Relaxed structures: Fm-3m BaO(100) on Fd-3m Si(110)

4 cells of BaO(100) on 3 of Si(110), with [001] along [001]; the film is strained by +4.4% and −1.6% in the plane and −0.6% along its normal. The learned potential PET-MAD placed the film on the substrate, for up to three pairs of terminations. DFT then relaxed up to 6 Å on each side of the interface, with the rest of the substrate held and the rest of the film rigid, and the same atoms of each slab alone.

The interface (28 Ba, 6 H, 28 O and 72 Si atoms), relaxed in r2SCAN+rVV10:
134
Lattice="0 5.431 0 -11.5209 0 0 0 0 56" pbc="T T F"
H -11.513 2.223 7.053
H -7.673 2.223 7.053
H -3.832 2.223 7.053
H -9.589 4.58 7.053
H -5.749 4.58 7.053
H -1.909 4.58 7.053
Si -9.593 0.02 8.269
Si -5.753 0.02 8.269
Si -1.913 0.02 8.269
Si -11.513 1.355 8.27
Si -7.672 1.355 8.27
Si -3.832 1.355 8.27
Si -11.515 2.723 10.169
Si -7.675 2.723 10.169
Si -3.834 2.723 10.169
Si -9.594 4.077 10.168
Si -5.754 4.077 10.168
Si -1.914 4.077 10.168
Si -9.599 0.004 12.083
Si -5.758 0.004 12.083
Si -1.918 0.004 12.083
Si -11.517 1.359 12.082
Si -7.677 1.359 12.082
Si -3.836 1.359 12.082
Si -7.681 2.716 13.996
Si -3.84 2.716 13.996
Si 0 2.716 13.996
Si -9.601 4.073 13.996
Si -5.76 4.073 13.996
Si -1.92 4.073 13.996
Si -9.601 0 15.916
Si -5.76 0 15.916
Si -1.92 0 15.916
Si -7.681 1.358 15.916
Si -3.84 1.358 15.916
Si 0 1.358 15.916
Si -7.681 2.716 17.837
Si -3.84 2.716 17.837
Si 0 2.716 17.837
Si -9.601 4.073 17.837
Si -5.76 4.073 17.837
Si -1.92 4.073 17.837
Si -9.601 0 19.757
Si -5.76 0 19.757
Si -1.92 0 19.757
Si -7.681 1.358 19.757
Si -3.84 1.358 19.757
Si 0 1.358 19.757
Si -7.681 2.716 21.677
Si -3.84 2.716 21.677
Si 0 2.716 21.677
Si -9.601 4.073 21.677
Si -5.76 4.073 21.677
Si -1.92 4.073 21.677
Si -9.601 0 23.597
Si -5.76 0 23.597
Si -1.92 0 23.597
Si -7.681 1.358 23.597
Si -3.84 1.358 23.597
Si 0 1.358 23.597
Si -11.507 2.749 25.488
Si -7.693 2.778 25.481
Si -5.732 4.043 25.517
Si -1.942 4.008 25.462
Si -3.843 2.577 25.606
Si -9.619 4.199 25.603
Si -1.808 5.231 27.44
Si -9.645 0.286 27.521
Si -7.599 1.516 27.455
Si -0.198 1.537 27.493
Si -5.889 5.27 27.524
Si -3.817 1.098 27.563
Si -1.353 3.301 28.854
Si -7.105 3.378 28.881
Si -3.508 2.406 29.464
Si -9.069 4.616 29.493
Si -5.099 4.122 29.745
Si -10.921 3.495 30.214
O -10.987 3.275 31.833
Ba -5.01 0.828 32.41
Ba -10.751 0.691 32.536
Ba -7.574 3.53 32.454
Ba -2.297 3.481 32.466
O -1.71 0.602 32.766
O -7.566 0.859 32.777
O -4.995 3.523 32.821
O -10.657 0.75 35.17
O -2.039 3.447 35.229
O -8.053 3.507 35.203
Ba -7.792 0.782 35.26
O -4.882 0.776 35.302
Ba -2.119 0.75 35.257
Ba -4.926 3.492 35.326
Ba -10.719 3.467 35.352
Ba -10.698 0.761 38.025
O -7.818 0.761 38.025
Ba -4.938 0.761 38.025
O -2.058 0.761 38.025
O -10.698 3.477 38.025
Ba -7.818 3.477 38.025
O -4.938 3.477 38.025
Ba -2.058 3.477 38.025
O -10.698 0.761 40.767
Ba -7.818 0.761 40.767
O -4.938 0.761 40.767
Ba -2.058 0.761 40.767
Ba -10.698 3.477 40.767
O -7.818 3.477 40.767
Ba -4.938 3.477 40.767
O -2.058 3.477 40.767
Ba -10.698 0.761 43.509
O -7.818 0.761 43.509
Ba -4.938 0.761 43.509
O -2.058 0.761 43.509
O -10.698 3.477 43.509
Ba -7.818 3.477 43.509
O -4.938 3.477 43.509
Ba -2.058 3.477 43.509
O -10.723 0.76 46.326
Ba -7.811 0.763 46.266
O -4.963 0.76 46.326
Ba -2.051 0.763 46.266
Ba -10.691 3.478 46.266
O -7.843 3.476 46.326
Ba -4.931 3.478 46.266
O -2.083 3.476 46.326
O -7.826 0.747 48.84
O -2.066 0.747 48.84
O -10.706 3.463 48.84
O -4.946 3.463 48.84
Ba -10.701 0.758 48.969
Ba -4.941 0.758 48.969
Ba -7.821 3.473 48.969
Ba -2.061 3.473 48.969

The strained slab of Fm-3m BaO(100) alone (28 Ba and 28 O atoms), relaxed in r2SCAN+rVV10:
56
Lattice="0 5.431 0 -11.5209 0 0 0 0 30.24" pbc="T T F"
Ba -10.648 0.746 6.938
Ba -4.886 0.746 6.939
Ba -7.767 3.462 6.938
Ba -2.007 3.462 6.938
O -8.044 0.746 7.066
O -2.283 0.745 7.067
O -10.924 3.46 7.066
O -5.162 3.46 7.066
O -10.743 0.746 9.565
Ba -7.769 0.746 9.632
O -4.983 0.746 9.565
Ba -2.008 0.746 9.633
Ba -10.649 3.462 9.633
O -7.862 3.461 9.565
Ba -4.889 3.462 9.634
O -2.102 3.462 9.565
Ba -10.699 0.748 12.383
O -7.819 0.748 12.383
Ba -4.939 0.748 12.383
O -2.058 0.748 12.383
O -10.699 3.463 12.383
Ba -7.819 3.463 12.383
O -4.939 3.463 12.383
Ba -2.058 3.463 12.383
O -10.699 0.748 15.125
Ba -7.819 0.748 15.125
O -4.939 0.748 15.125
Ba -2.058 0.748 15.125
Ba -10.699 3.463 15.125
O -7.819 3.463 15.125
Ba -4.939 3.463 15.125
O -2.058 3.463 15.125
Ba -10.699 0.748 17.867
O -7.819 0.748 17.867
Ba -4.939 0.748 17.867
O -2.058 0.748 17.867
O -10.699 3.463 17.867
Ba -7.819 3.463 17.867
O -4.939 3.463 17.867
Ba -2.058 3.463 17.867
Ba -7.812 0.749 20.624
Ba -2.052 0.749 20.624
Ba -10.692 3.465 20.624
Ba -4.932 3.465 20.624
O -10.724 0.747 20.683
O -4.964 0.747 20.683
O -7.844 3.462 20.683
O -2.084 3.462 20.683
O -7.827 0.734 23.198
O -2.067 0.734 23.198
O -10.707 3.449 23.198
O -4.947 3.449 23.198
Ba -10.702 0.744 23.327
Ba -4.942 0.744 23.327
Ba -7.822 3.46 23.327
Ba -2.062 3.46 23.327
